Relaxed crystal structures

SiSe (C2/m), relaxed in r2SCANh:
{"group": "C2/m", "cell": {"a": 8.381, "b": 3.995, "c": 7.001, "beta": 109.92}, "sites": [["Si", "4i", 0.1736, 0, -0.0001], ["Se", "4i", 0.0771, 0, 0.2707]]}

Si2Se3 (P-31m), relaxed in r2SCAN:
{"group": "P-31m", "cell": {"a": 6.394, "c": 7.913}, "sites": [["Si", "4h", "1/3", "2/3", 0.1473], ["Se", "6k", 0.3396, 0, 0.2593]]}

Si5Se6 (F-43m), relaxed in r2SCAN:
{"group": "F-43m", "cell": {"a": 10.585}, "sites": [["Si", "4c", 0.25, 0.25, 0.25], ["Si", "16e", 0.1189, 0.1189, 0.1189], ["Se", "24f", 0.2547, 0, 0]]}

TeSe (P3121), relaxed in r2SCANh:
{"group": "P3_121", "cell": {"a": 4.64, "c": 10.736}, "sites": [["Te", "3a", 0.2516, 0, "1/3"], ["Se", "3b", 0.2073, 0, "5/6"]]}

Si3Se (Cmcm), relaxed in r2SCANh:
{"group": "Cmcm", "cell": {"a": 3.667, "b": 25.305, "c": 3.9}, "sites": [["Si", "4c", 0, 0.0263, 0.25], ["Si", "4c", 0, 0.5824, 0.25], ["Si", "4c", 0, 0.3655, 0.25], ["Se", "4c", 0, 0.8088, 0.25]]}

TeSe3 (P3121), relaxed in r2SCAN:
{"group": "P3_121", "cell": {"a": 4.512, "c": 20.849}, "sites": [["Te", "3a", 0.2609, 0, "1/3"], ["Se", "3b", 0.2159, 0, "5/6"], ["Se", "6c", 0.0072, 0.2204, 0.4202]]}

TeSe (R3), relaxed in r2SCANh:
{"group": "R3", "cell": {"a": 11.91, "c": 4.899}, "sites": [["Te", "9b", 0.1691, 0.2093, 0.126], ["Se", "9b", 0.8362, 0.7936, 0.8819]]}

TeSe (R3), relaxed in r2SCAN:
{"group": "R3", "cell": {"a": 11.731, "c": 4.934}, "sites": [["Te", "9b", 0.1737, 0.2127, 0.126], ["Se", "9b", 0.8322, 0.7883, 0.8748]]}

TeSe (R3), relaxed in HSEsol:
{"group": "R3", "cell": {"a": 11.553, "c": 4.684}, "sites": [["Te", "9b", 0.1726, 0.2134, 0.132], ["Se", "9b", 0.8318, 0.7872, 0.869]]}

TeSe (P1), relaxed in r2SCAN:
{"group": "P1", "cell": {"a": 4.454, "b": 4.523, "c": 10.891, "alpha": 88.9, "beta": 89.33, "gamma": 61.63}, "sites": [["Te", "1a", 0, 0, 0], ["Te", "1a", 0.0033, 0.9964, 0.5143], ["Te", "1a", 0.7451, 0.7369, 0.3355], ["Se", "1a", 0.524, 0.2205, 0.6812], ["Se", "1a", 0.5246, 0.2158, 0.1667], ["Se", "1a", 0.7445, 0.7825, 0.8351]]}

TeSe (R-3), relaxed in r2SCAN:
{"group": "R-3", "cell": {"a": 11.749, "c": 10.094}, "sites": [["Te", "18f", 0.8246, 0.7827, 0.3191], ["Se", "18f", 0.166, 0.2073, 0.2]]}
